Relaxed structures from a DFT study of gaseous AlMe2(OH); name: hydroxodimethylaluminium

They can include metastable forms and fragments. An ion may have rearranged or come apart. Learned potentials proposed many of the starting structures.

The neutral form of AlMe2(OH) (1 Al, 2 C, 7 H and 1 O atoms, singlet), relaxed in ωB97X-D3(BJ):
11
pbc="F F F"
Al 0.189 0.374 0.016
C 0.631 -0.493 -1.67
H -0.264 -0.648 -2.282
H 1.067 -1.485 -1.502
H 1.343 0.092 -2.258
C -0.989 -0.406 1.365
H -1.507 0.35 1.963
H -1.746 -1.057 0.918
H -0.414 -1.025 2.064
O 0.92 1.893 0.297
H 0.77 2.405 1.09

The cation of AlMe2(OH) (1 Al, 2 C, 7 H and 1 O atoms, charge +1, doublet), relaxed in ωB97X-D3(BJ):
11
pbc="F F F"
Al -0.505 0.274 0.297
C 1.324 -0.859 0.772
H 1.835 -1.087 -0.157
H 1.74 -0.074 1.406
H 0.784 -1.667 1.271
C -0.496 0.445 -1.631
H 0.391 0.99 -1.957
H -0.516 -0.54 -2.098
H -1.399 1.005 -1.895
O -1.232 0.575 1.724
H -1.927 0.938 2.267

The anion of AlMe2(OH) (1 Al, 2 C, 7 H and 1 O atoms, charge -1, doublet), relaxed in ωB97X-D3(BJ):
11
pbc="F F F"
Al -0.475 -0.529 -0.069
C 1.26 -0.924 0.844
H 2.081 -0.439 0.293
H 1.278 -0.539 1.87
H 1.48 -1.996 0.885
C -0.928 1.426 0.001
H -0.999 1.789 1.033
H -1.875 1.66 -0.497
H -0.136 2.003 -0.502
O -0.417 -1.176 -1.719
H -1.271 -1.275 -2.139
